Relaxed structures from a DFT study of the etch step CH3Cl(g) → CH3 (on 3 Cu) + Cl (on 3 Cu) (CH3Cl breaking its C-Cl bond) on bare Cu(111)

They can include metastable forms and reference structures, such as a clean host or a free molecule. Learned potentials proposed many of the starting structures, and made any amorphous part.

A slab (CClCu64H3), relaxed in r2SCAN+rVV10 with the first 32 atoms held:
69
Lattice="10.07 0 0 -5.035 8.7209 0 0 0 22.5" pbc="T T F"
Cu 0 1.454 6
Cu 2.518 1.454 6
Cu 5.035 1.454 6
Cu 7.553 1.454 6
Cu -1.259 3.634 6
Cu 1.259 3.634 6
Cu 3.776 3.634 6
Cu 6.294 3.634 6
Cu -2.517 5.814 6
Cu 0 5.814 6
Cu 2.517 5.814 6
Cu 5.035 5.814 6
Cu -3.776 7.994 6
Cu -1.259 7.994 6
Cu 1.259 7.994 6
Cu 3.776 7.994 6
Cu 1.259 0.727 8.056
Cu 3.776 0.727 8.056
Cu 6.294 0.727 8.056
Cu 8.811 0.727 8.056
Cu 0 2.907 8.056
Cu 2.517 2.907 8.056
Cu 5.035 2.907 8.056
Cu 7.552 2.907 8.056
Cu -1.259 5.087 8.056
Cu 1.259 5.087 8.056
Cu 3.776 5.087 8.056
Cu 6.294 5.087 8.056
Cu -2.518 7.267 8.056
Cu 0 7.267 8.056
Cu 2.518 7.267 8.056
Cu 5.035 7.267 8.056
Cu 2.506 0.006 10.092
Cu 5.027 0.007 10.092
Cu 7.548 0.006 10.092
Cu 10.062 0.004 10.099
Cu 1.25 2.183 10.094
Cu 3.767 2.185 10.099
Cu 6.287 2.185 10.099
Cu 8.804 2.183 10.095
Cu -0.008 4.375 10.12
Cu 2.51 4.365 10.099
Cu 5.027 4.366 10.1
Cu 7.544 4.365 10.099
Cu -1.259 6.54 10.118
Cu 1.242 6.54 10.118
Cu 3.769 6.547 10.096
Cu 6.284 6.547 10.096
Cu -0.01 1.457 12.136
Cu 2.507 1.458 12.139
Cu 5.025 1.463 12.136
Cu 7.542 1.459 12.139
Cu -1.278 3.625 12.123
Cu 1.258 3.624 12.123
Cu 3.769 3.638 12.138
Cu 6.28 3.638 12.138
Cu -2.544 5.82 12.127
Cu 2.522 5.819 12.128
Cu 5.024 5.821 12.139
Cu -3.787 8.001 12.136
Cu -1.276 8.018 12.114
Cu 1.255 8.018 12.115
Cu 3.766 8.001 12.136
Cu -0.011 5.822 12.218
Cl -0.002 5.679 14.765
H -1.068 7.776 15.011
H 0.716 7.915 15.05
C -0.146 7.354 15.403
H -0.164 7.283 16.486

A slab (CClCu64H3), relaxed in r2SCAN+rVV10 with the first 32 atoms held:
69
Lattice="10.07 0 0 -5.035 8.7209 0 0 0 22.5" pbc="T T F"
Cu 0 1.454 6
Cu 2.518 1.454 6
Cu 5.035 1.454 6
Cu 7.553 1.454 6
Cu -1.259 3.634 6
Cu 1.259 3.634 6
Cu 3.776 3.634 6
Cu 6.294 3.634 6
Cu -2.517 5.814 6
Cu 0 5.814 6
Cu 2.517 5.814 6
Cu 5.035 5.814 6
Cu -3.776 7.994 6
Cu -1.259 7.994 6
Cu 1.259 7.994 6
Cu 3.776 7.994 6
Cu 1.259 0.727 8.056
Cu 3.776 0.727 8.056
Cu 6.294 0.727 8.056
Cu 8.811 0.727 8.056
Cu 0 2.907 8.056
Cu 2.517 2.907 8.056
Cu 5.035 2.907 8.056
Cu 7.552 2.907 8.056
Cu -1.259 5.087 8.056
Cu 1.259 5.087 8.056
Cu 3.776 5.087 8.056
Cu 6.294 5.087 8.056
Cu -2.518 7.267 8.056
Cu 0 7.267 8.056
Cu 2.518 7.267 8.056
Cu 5.035 7.267 8.056
Cu 2.509 0.005 10.097
Cu 5.024 0.006 10.092
Cu 7.546 0.006 10.096
Cu 10.064 0.005 10.097
Cu 1.252 2.183 10.096
Cu 3.767 2.183 10.096
Cu 6.286 2.185 10.1
Cu 8.803 2.185 10.1
Cu -0.009 4.364 10.095
Cu 2.51 4.375 10.12
Cu 5.028 4.365 10.097
Cu 7.545 4.365 10.1
Cu -1.269 6.548 10.092
Cu 1.26 6.54 10.117
Cu 3.76 6.541 10.12
Cu 6.287 6.547 10.095
Cu -0.01 1.46 12.14
Cu 2.508 1.458 12.135
Cu 5.025 1.458 12.14
Cu 7.542 1.462 12.139
Cu -1.271 3.639 12.139
Cu 1.237 3.628 12.126
Cu 3.778 3.626 12.125
Cu 6.288 3.638 12.14
Cu -2.526 5.821 12.139
Cu -0.028 5.818 12.114
Cu 5.045 5.817 12.122
Cu -3.784 8.001 12.135
Cu -1.27 8.001 12.134
Cu 1.24 8.017 12.116
Cu 3.771 8.016 12.127
Cu 2.505 5.821 12.217
Cl 2.63 5.766 14.763
H 0.279 5.744 15.027
H 0.942 7.407 15.008
C 1.068 6.397 15.392
H 1.132 6.383 16.475
